Relaxed structures from a DFT study of the Frank partial of interstitial type in CdTe (F-43m)

They can include metastable forms and reference structures, such as a clean host or a free molecule. Learned potentials proposed many of the starting structures, and made any amorphous part.

A clean dipole's atoms and cell (156 Cd and 156 Te atoms), relaxed in r2SCAN:
312
Lattice="24.1194 -24.6371 0.0219 23.9446 24.6371 -0.1664 0 0 9.274" pbc="T T T"
Cd 41.61 2.287 -0.095
Te 17.087 3.327 -0.055
Te 25.343 3.291 -0.061
Te 33.551 3.311 -0.08
Cd 28.064 4.222 -0.065
Cd 19.831 4.258 -0.06
Cd 35.853 5.065 -0.079
Te 19.888 7.131 -0.077
Te 28.064 7.077 -0.1
Cd 22.623 8.006 -0.088
Cd 30.741 8.104 -0.123
Cd 14.679 8.737 -0.065
Te 22.693 10.851 -0.111
Te 14.631 11.596 -0.061
Cd 17.41 12.16 -0.095
Te 14.661 -12.487 0.023
Te 30.614 -12.011 -0.044
Te 22.611 -11.823 -0.016
Cd 33.361 -11.338 -0.05
Cd 17.215 -11.193 -0.001
Cd 25.285 -10.867 -0.03
Te 9.492 -9.465 0.012
Te 33.334 -8.496 -0.041
Te 17.303 -8.341 0.002
Te 25.324 -8.026 -0.026
Cd 36.114 -7.957 -0.022
Cd 19.906 -7.172 -0.01
Cd 28.032 -7.142 -0.035
Te 36.063 -5.082 0.017
Te 19.945 -4.308 -0.013
Te 28.091 -4.289 -0.03
Cd 14.561 -3.788 -0.005
Cd 30.829 -3.445 -0.029
Cd 22.626 -3.329 -0.026
Te 30.853 -0.559 -0.001
Te 22.628 -0.468 -0.034
Cd 17.093 0.346 -0.007
Cd 33.578 0.347 -0.024
Cd 25.352 0.437 -0.032
Cd 12.005 -8.077 0.07
Te 12.099 -5.247 0.086
Cd 37.705 1.996 1.044
Cd 40.461 -1.373 2.012
Te 43.076 -2.346 2.109
Cd 8.079 -1.374 2.134
Cd 12.911 -0.451 2.107
Cd 45.492 2.39 2.116
Cd 39.946 5.791 2.141
Cd 34.568 8.695 2.146
Te 24.112 18.411 2.142
Cd 26.772 19.391 2.144
Cd 24.13 23.209 2.104
Te 40.208 -5.815 2.178
Cd 42.961 -5.151 2.165
Te 7.826 1.427 2.188
Te 40.297 1.409 2.207
Te 11.542 2.088 2.212
Cd 5.189 2.37 2.23
Cd 32.151 4.275 2.234
Te 13.018 4.48 2.189
Te 37.391 4.525 2.218
Cd 7.777 5.978 2.218
Te 23.986 7.066 2.231
Te 32.118 7.176 2.196
Cd 26.696 8.01 2.218
Cd 18.607 8.2 2.241
Cd 10.517 9.434 2.235
Te 26.747 10.855 2.195
Te 18.648 11.05 2.224
Te 34.697 11.539 2.167
Cd 21.385 11.845 2.207
Cd 29.416 11.89 2.182
Te 21.416 14.678 2.18
Te 29.472 14.737 2.168
Cd 24.113 15.583 2.17
Cd 16.091 16.009 2.196
Cd 32.051 15.986 2.162
Te 24.178 -23.241 2.284
Te 21.361 -19.428 2.306
Cd 23.993 -18.429 2.291
Te 15.978 -16.029 2.33
Te 31.9 -15.84 2.261
Te 23.942 -15.6 2.296
Cd 18.574 -14.86 2.31
Cd 26.606 -14.659 2.281
Te 34.661 -12.381 2.268
Te 18.613 -12.023 2.317
Te 26.616 -11.827 2.287
Cd 13.266 -11.705 2.342
Cd 29.323 -10.984 2.276
Cd 21.239 -10.924 2.303
Te 37.401 -9.066 2.291
Te 21.285 -8.075 2.307
Te 29.351 -8.142 2.283
Cd 15.913 -7.487 2.32
Cd 32.091 -7.372 2.278
Cd 23.961 -7.097 2.293
Te 8.195 -5.831 2.31
Te 15.975 -4.626 2.312
Te 32.127 -4.508 2.29
Te 24.01 -4.245 2.292
Cd 18.55 -3.405 2.307
Cd 26.723 -3.343 2.289
Te 2.814 -2.414 2.296
Te 34.887 -0.889 2.334
Te 18.528 -0.512 2.305
Te 26.748 -0.487 2.289
Cd 29.474 0.419 2.313
Cd 21.233 0.451 2.283
Te 21.214 3.317 2.26
Te 29.454 3.284 2.256
Cd 23.953 4.217 2.256
Cd 15.954 4.548 2.262
Te 5.082 5.194 2.252
Te 15.832 7.462 2.253
Cd 13.344 12.711 2.26
Te 13.403 -8.867 2.382
Cd 10.704 -4.385 2.376
Cd 34.909 -3.826 2.351
Te 10.648 -1.699 3.171
Cd 37.049 0.034 4.004
Te 39.014 -2.053 4.338
Cd 44.361 -1.416 4.431
Te 44.257 1.393 4.436
Te 22.864 22.224 4.423
Cd 38.889 -4.839 4.498
Te 6.733 -2.29 4.508
Te 14.531 -0.902 4.5
Cd 9.368 2.172 4.509
Cd 41.609 2.287 4.542
Te 9.048 4.998 4.535
Te 41.376 5.087 4.464
Cd 11.744 5.663 4.505
Te 28.064 7.077 4.537
Te 35.967 7.923 4.463
Cd 22.623 8.006 4.549
Cd 30.741 8.104 4.514
Cd 38.485 9.307 4.484
Te 22.693 10.851 4.526
Te 30.779 10.974 4.501
Cd 25.393 11.784 4.513
Cd 17.41 12.16 4.542
Cd 33.305 12.337 4.487
Te 25.431 14.62 4.49
Te 17.386 14.985 4.516
Cd 28.098 15.617 4.486
Cd 20.135 15.692 4.497
Te 28.092 18.447 4.464
Te 20.135 18.506 4.462
Cd 22.821 19.398 4.459
Cd 25.421 -22.24 4.602
Te 25.276 -19.41 4.609
Cd 20.045 -18.497 4.627
Cd 27.924 -18.465 4.595
Te 19.972 -15.683 4.628
Te 27.906 -15.642 4.598
Cd 30.606 -14.837 4.581
Cd 22.612 -14.657 4.615
Te 30.614 -12.011 4.593
Te 22.611 -11.823 4.621
Cd 33.361 -11.338 4.587
Cd 17.215 -11.193 4.636
Cd 25.285 -10.867 4.607
Te 9.492 -9.465 4.649
Te 33.334 -8.496 4.596
Te 17.303 -8.341 4.639
Te 25.324 -8.026 4.611
Cd 36.114 -7.957 4.615
Cd 19.906 -7.172 4.627
Cd 28.032 -7.142 4.602
Cd 6.762 -5.098 4.63
Te 19.945 -4.308 4.625
Te 28.092 -4.289 4.607
Cd 14.561 -3.788 4.632
Cd 30.829 -3.445 4.608
Cd 22.626 -3.329 4.611
Cd 4.08 -1.42 4.622
Te 30.853 -0.559 4.636
Te 22.628 -0.468 4.603
Cd 17.093 0.346 4.63
Cd 33.579 0.347 4.613
Cd 25.352 0.437 4.605
Te 3.929 1.402 4.553
Te 17.087 3.327 4.582
Te 25.343 3.291 4.576
Te 33.551 3.311 4.557
Cd 28.064 4.222 4.572
Cd 19.831 4.258 4.577
Cd 35.853 5.065 4.558
Te 19.888 7.131 4.56
Te 11.855 8.443 4.552
Cd 14.679 8.737 4.572
Te 14.631 11.596 4.576
Te 14.662 -12.487 4.66
Cd 12.005 -8.077 4.707
Te 12.099 -5.247 4.723
Te 36.063 -5.082 4.654
Cd 37.705 1.996 5.681
Cd 40.46 -1.373 6.649
Te 43.076 -2.346 6.746
Cd 12.911 -0.451 6.744
Cd 24.13 23.209 6.741
Te 40.209 -5.815 6.815
Cd 42.961 -5.151 6.802
Cd 8.079 -1.374 6.771
Te 7.826 1.427 6.825
Te 40.296 1.409 6.845
Te 11.542 2.088 6.849
Cd 45.492 2.39 6.753
Te 13.018 4.48 6.826
Cd 39.946 5.791 6.778
Te 32.118 7.176 6.833
Cd 34.569 8.695 6.783
Te 26.747 10.855 6.832
Te 34.697 11.539 6.804
Cd 21.385 11.845 6.844
Cd 29.416 11.89 6.819
Te 21.416 14.678 6.817
Te 29.472 14.737 6.805
Cd 24.113 15.583 6.807
Cd 16.091 16.009 6.833
Cd 32.051 15.986 6.799
Te 24.112 18.411 6.779
Cd 26.772 19.391 6.781
Te 24.178 -23.241 6.921
Te 21.361 -19.428 6.944
Cd 23.993 -18.429 6.928
Te 31.9 -15.84 6.898
Te 23.942 -15.6 6.933
Cd 18.574 -14.859 6.947
Cd 26.606 -14.659 6.918
Te 34.661 -12.38 6.905
Te 26.616 -11.827 6.924
Cd 29.323 -10.984 6.913
Cd 21.239 -10.924 6.94
Te 37.401 -9.066 6.928
Te 21.285 -8.075 6.944
Te 29.351 -8.143 6.92
Cd 32.091 -7.373 6.915
Cd 23.961 -7.097 6.93
Te 8.195 -5.831 6.947
Te 15.975 -4.626 6.949
Te 32.126 -4.508 6.927
Te 24.01 -4.245 6.93
Cd 18.55 -3.405 6.944
Cd 26.723 -3.343 6.926
Te 2.814 -2.414 6.933
Te 18.528 -0.512 6.942
Te 26.748 -0.487 6.926
Cd 29.474 0.419 6.95
Cd 21.233 0.451 6.92
Cd 5.189 2.37 6.868
Te 21.214 3.317 6.897
Te 29.454 3.284 6.893
Cd 23.953 4.217 6.893
Cd 32.151 4.275 6.871
Cd 15.954 4.548 6.899
Te 37.39 4.526 6.855
Te 5.082 5.194 6.89
Cd 7.777 5.978 6.855
Te 23.986 7.066 6.868
Te 15.832 7.462 6.891
Cd 26.696 8.01 6.855
Cd 18.607 8.2 6.878
Cd 10.517 9.434 6.872
Te 18.648 11.05 6.861
Cd 13.344 12.711 6.897
Te 15.978 -16.029 6.967
Te 18.613 -12.023 6.954
Cd 13.266 -11.705 6.979
Te 13.403 -8.867 7.019
Cd 15.913 -7.487 6.957
Cd 10.704 -4.385 7.013
Cd 34.908 -3.826 6.988
Te 34.887 -0.889 6.971
Te 10.648 -1.699 7.808
Cd 37.049 0.033 8.642
Te 39.015 -2.053 8.975
Cd 38.889 -4.839 9.135
Te 6.733 -2.29 9.145
Cd 44.361 -1.416 9.067
Te 14.531 -0.902 9.137
Te 44.258 1.393 9.073
Cd 9.368 2.172 9.146
Te 41.376 5.088 9.101
Cd 11.744 5.663 9.142
Te 35.967 7.923 9.1
Cd 38.485 9.307 9.121
Te 30.779 10.974 9.137
Cd 33.305 12.337 9.124
Te 25.431 14.62 9.127
Cd 28.098 15.617 9.123
Cd 20.135 15.692 9.134
Te 28.092 18.447 9.101
Te 20.135 18.506 9.099
Cd 22.821 19.398 9.096
Te 22.864 22.224 9.06
Cd 25.421 -22.24 9.239
Te 25.276 -19.41 9.246
Cd 27.924 -18.465 9.232
Te 27.906 -15.642 9.235
Cd 30.606 -14.837 9.218
Te 3.929 1.402 9.19
Te 9.048 4.999 9.172
Te 11.855 8.443 9.189
Cd 25.393 11.784 9.15
Te 17.386 14.985 9.153
Cd 20.046 -18.497 9.264
Te 19.972 -15.682 9.265
Cd 22.612 -14.657 9.252
Cd 6.762 -5.098 9.267
Cd 4.08 -1.42 9.259

A clean dipole's atoms and cell (156 Cd and 156 Te atoms), relaxed in r2SCAN:
312
Lattice="24.1519 -24.6526 0.0031 23.9229 24.6526 -0.1369 0 0 9.274" pbc="T T T"
Cd 41.658 2.277 -0.106
Te 33.543 3.317 -0.061
Cd 35.857 5.046 -0.057
Te 19.863 7.136 -0.052
Te 28.042 7.086 -0.078
Cd 22.588 8.01 -0.067
Cd 30.719 8.103 -0.103
Te 22.674 10.862 -0.088
Te 30.762 10.977 -0.118
Cd 25.368 11.79 -0.102
Cd 17.412 12.19 -0.067
Te 27.928 -15.616 -0.028
Cd 30.617 -14.762 -0.021
Te 14.683 -12.534 0.007
Te 30.63 -11.945 -0.024
Te 22.634 -11.828 -0.027
Cd 17.248 -11.265 -0.011
Cd 33.398 -11.341 -0.022
Cd 25.302 -10.851 -0.029
Te 33.358 -8.489 -0.023
Te 17.357 -8.417 -0.008
Cd 12.052 -8.171 0.021
Te 25.338 -8.011 -0.028
Cd 36.135 -7.943 -0.011
Cd 19.932 -7.168 -0.021
Cd 28.041 -7.109 -0.026
Te 12.223 -5.343 0.048
Cd 6.766 -5.111 0.009
Te 36.085 -5.066 0.029
Te 19.962 -4.306 -0.018
Te 28.101 -4.259 -0.022
Cd 30.843 -3.426 -0.015
Cd 22.637 -3.31 -0.023
Te 6.718 -2.291 -0.006
Te 22.615 -0.452 -0.026
Te 30.857 -0.541 0.014
Cd 17.053 0.31 -0.025
Cd 33.584 0.353 -0.01
Cd 25.336 0.458 -0.017
Te 17.015 3.326 0.028
Te 25.306 3.311 -0.041
Cd 28.031 4.229 -0.046
Cd 19.743 4.253 -0.025
Te 11.855 8.558 0.029
Cd 14.694 8.778 -0.019
Te 14.633 11.647 -0.033
Cd 11.822 5.8 0.298
Cd 37.741 1.983 1.082
Cd 40.501 -1.373 2.007
Te 8.082 1.551 2.005
Te 43.122 -2.343 2.109
Cd 13.67 -1.04 2.095
Cd 45.503 2.392 2.128
Cd 24.129 23.223 2.143
Te 40.241 -5.807 2.186
Cd 42.993 -5.149 2.169
Te 16.003 -4.687 2.238
Cd 8.063 -1.247 2.222
Te 40.352 1.41 2.205
Cd 5.379 2.39 2.174
Te 12.86 4.113 2.238
Te 37.4 4.515 2.24
Cd 39.96 5.763 2.152
Te 32.102 7.181 2.215
Cd 26.665 8.013 2.239
Cd 34.559 8.68 2.162
Te 26.727 10.864 2.216
Te 34.686 11.527 2.184
Cd 21.372 11.864 2.233
Cd 29.394 11.887 2.201
Te 21.41 14.7 2.205
Te 29.455 14.741 2.186
Cd 24.101 15.6 2.194
Cd 16.085 16.031 2.222
Cd 32.041 15.953 2.184
Te 24.106 18.432 2.168
Cd 26.759 19.411 2.172
Te 24.214 -23.259 2.267
Te 21.392 -19.446 2.291
Cd 24.015 -18.425 2.286
Te 16.01 -16.073 2.311
Te 31.924 -15.75 2.286
Te 23.962 -15.599 2.29
Cd 18.606 -14.909 2.297
Cd 26.619 -14.634 2.285
Te 34.685 -12.348 2.321
Te 18.654 -12.074 2.303
Cd 13.288 -11.76 2.329
Te 26.633 -11.805 2.291
Cd 21.264 -10.931 2.293
Cd 29.333 -10.932 2.293
Te 37.427 -9.044 2.301
Te 21.309 -8.083 2.294
Te 29.363 -8.097 2.294
Cd 15.941 -7.545 2.279
Cd 32.114 -7.36 2.292
Cd 23.979 -7.084 2.293
Te 8.225 -5.869 2.302
Te 32.141 -4.493 2.304
Te 24.026 -4.234 2.29
Cd 18.557 -3.4 2.301
Cd 26.733 -3.317 2.297
Te 2.844 -2.406 2.309
Te 18.502 -0.513 2.301
Te 26.746 -0.463 2.299
Cd 29.473 0.435 2.329
Cd 21.205 0.47 2.287
Te 21.162 3.332 2.292
Te 29.435 3.299 2.275
Cd 23.901 4.224 2.281
Cd 32.135 4.278 2.253
Cd 15.648 4.592 2.27
Te 5.053 5.203 2.266
Cd 7.697 6.095 2.275
Te 23.958 7.076 2.254
Te 15.838 7.511 2.286
Cd 18.592 8.219 2.268
Te 18.642 11.077 2.252
Cd 13.341 12.744 2.287
Te 13.426 -8.92 2.358
Cd 10.8 -4.608 2.363
Cd 34.924 -3.818 2.364
Te 34.891 -0.88 2.353
Cd 10.537 9.481 2.38
Te 10.876 -1.769 2.459
Cd 37.071 0.025 4.003
Te 39.053 -2.046 4.334
Cd 44.392 -1.418 4.439
Cd 11.78 5.477 4.446
Cd 25.514 -22.243 4.54
Cd 38.915 -4.831 4.504
Te 4.012 1.437 4.475
Te 44.294 1.39 4.455
Cd 8.975 2.359 4.534
Te 41.39 5.075 4.48
Te 35.96 7.91 4.479
Cd 30.72 8.104 4.533
Cd 38.49 9.267 4.493
Te 22.68 10.862 4.55
Te 30.762 10.978 4.52
Cd 25.373 11.795 4.535
Cd 33.294 12.32 4.505
Te 25.428 14.639 4.511
Te 17.37 14.996 4.542
Cd 28.09 15.636 4.504
Cd 20.116 15.702 4.522
Te 20.129 18.521 4.488
Te 28.109 18.477 4.481
Cd 22.811 19.411 4.488
Te 22.867 22.24 4.459
Te 25.305 -19.417 4.595
Cd 20.078 -18.525 4.616
Cd 27.94 -18.443 4.589
Te 20.006 -15.713 4.618
Te 27.924 -15.622 4.597
Cd 30.608 -14.763 4.585
Cd 22.635 -14.657 4.611
Te 14.696 -12.543 4.635
Te 30.628 -11.944 4.609
Te 22.633 -11.824 4.615
Cd 33.389 -11.306 4.637
Cd 17.247 -11.241 4.61
Cd 25.302 -10.851 4.612
Te 9.503 -9.49 4.646
Te 33.357 -8.465 4.619
Te 17.338 -8.392 4.597
Te 25.34 -8.01 4.613
Cd 36.139 -7.939 4.625
Cd 19.928 -7.182 4.612
Cd 28.044 -7.108 4.615
Cd 6.798 -5.08 4.598
Te 19.97 -4.319 4.601
Te 28.101 -4.258 4.619
Cd 14.689 -3.942 4.631
Cd 30.843 -3.43 4.622
Cd 22.642 -3.31 4.605
Te 6.838 -2.249 4.565
Cd 4.154 -1.382 4.598
Te 22.624 -0.454 4.599
Cd 17.102 0.409 4.627
Cd 33.581 0.354 4.631
Cd 25.343 0.458 4.613
Cd 41.641 2.276 4.556
Te 25.311 3.311 4.599
Te 33.543 3.318 4.575
Te 16.968 3.366 4.59
Cd 28.035 4.23 4.592
Cd 19.724 4.253 4.601
Cd 35.854 5.054 4.578
Te 8.974 5.165 4.599
Te 19.862 7.136 4.588
Te 28.043 7.087 4.557
Cd 22.589 8.009 4.574
Te 11.839 8.32 4.633
Cd 14.646 8.744 4.59
Te 14.597 11.609 4.605
Cd 17.378 12.163 4.566
Cd 12.027 -8.126 4.676
Te 36.088 -5.061 4.667
Te 14.586 -1.083 4.683
Te 30.855 -0.543 4.654
Te 12.136 -5.29 4.75
Te 11.718 1.76 4.938
Cd 11.555 -1.1 5.084
Cd 37.722 1.991 5.679
Cd 40.49 -1.374 6.652
Te 40.234 -5.809 6.822
Cd 42.985 -5.15 6.808
Te 43.11 -2.344 6.755
Te 7.678 1.393 6.798
Cd 45.569 2.382 6.753
Cd 39.952 5.769 6.792
Cd 34.559 8.673 6.802
Te 34.686 11.518 6.821
Cd 29.393 11.886 6.838
Te 21.411 14.697 6.838
Te 29.448 14.739 6.826
Cd 24.104 15.598 6.827
Cd 32.026 15.964 6.822
Te 24.123 18.432 6.8
Cd 26.779 19.414 6.797
Cd 24.156 23.239 6.757
Te 24.291 -23.241 6.883
Te 21.401 -19.456 6.927
Te 29.207 -19.402 6.92
Cd 24.019 -18.428 6.912
Te 31.907 -15.709 6.917
Te 23.971 -15.602 6.924
Cd 18.598 -14.895 6.93
Cd 26.63 -14.644 6.922
Te 34.69 -12.392 6.932
Te 18.642 -12.06 6.933
Te 26.635 -11.812 6.928
Cd 21.258 -10.928 6.933
Cd 29.334 -10.939 6.929
Te 37.422 -9.048 6.937
Te 21.303 -8.08 6.933
Te 29.366 -8.102 6.932
Cd 15.97 -7.61 6.945
Cd 32.114 -7.351 6.94
Cd 23.974 -7.08 6.929
Te 8.164 -5.858 6.949
Te 16.089 -4.757 6.932
Te 32.146 -4.485 6.943
Te 24.017 -4.23 6.93
Cd 18.603 -3.386 6.919
Cd 26.726 -3.316 6.935
Te 2.874 -2.399 6.9
Te 18.545 -0.506 6.922
Te 26.739 -0.462 6.939
Cd 21.233 0.476 6.917
Te 40.315 1.407 6.851
Cd 5.072 2.441 6.874
Te 21.155 3.338 6.92
Te 29.435 3.298 6.913
Cd 23.894 4.226 6.913
Cd 32.135 4.277 6.89
Te 37.395 4.51 6.874
Cd 7.714 6.152 6.906
Te 23.962 7.077 6.891
Te 32.1 7.179 6.852
Te 15.812 7.497 6.923
Cd 26.668 8.014 6.876
Cd 18.586 8.216 6.905
Cd 10.539 9.418 6.922
Te 26.726 10.864 6.854
Te 18.634 11.071 6.885
Cd 21.369 11.859 6.865
Cd 13.336 12.743 6.928
Cd 16.08 16.029 6.858
Te 16.004 -16.067 6.953
Cd 13.292 -11.781 6.952
Te 13.438 -8.944 6.97
Cd 34.93 -3.809 7.001
Cd 8.081 -1.42 6.951
Te 34.908 -0.87 6.988
Cd 29.467 0.433 6.966
Cd 15.908 4.545 6.98
Cd 10.693 -4.53 7.083
Te 12.98 4.724 7.102
Te 10.755 -1.76 7.599
Te 12.018 2.14 7.645
Cd 37.071 0.034 8.668
Te 14.537 -0.914 8.822
Cd 9.218 2.52 8.803
Te 39.045 -2.052 8.978
Cd 38.913 -4.838 9.145
Cd 44.413 -1.419 9.069
Te 44.311 1.39 9.066
Te 41.395 5.075 9.11
Te 35.962 7.905 9.119
Cd 38.485 9.276 9.137
Cd 33.294 12.321 9.139
Te 25.417 14.632 9.15
Cd 28.078 15.624 9.144
Te 20.141 18.532 9.121
Te 28.077 18.462 9.129
Cd 22.825 19.42 9.114
Te 22.894 22.248 9.078
Cd 25.458 -22.23 9.244
Te 25.292 -19.407 9.238
Cd 20.082 -18.522 9.244
Cd 27.927 -18.434 9.24
Te 20.004 -15.71 9.246
Cd 22.636 -14.662 9.242
Cd 14.662 -3.76 9.159
Te 3.939 1.424 9.226
Te 9.055 5.26 9.215
Te 17.386 15.019 9.177
Cd 20.133 15.714 9.157
Te 9.505 -9.491 9.271
Cd 4.057 -1.396 9.253
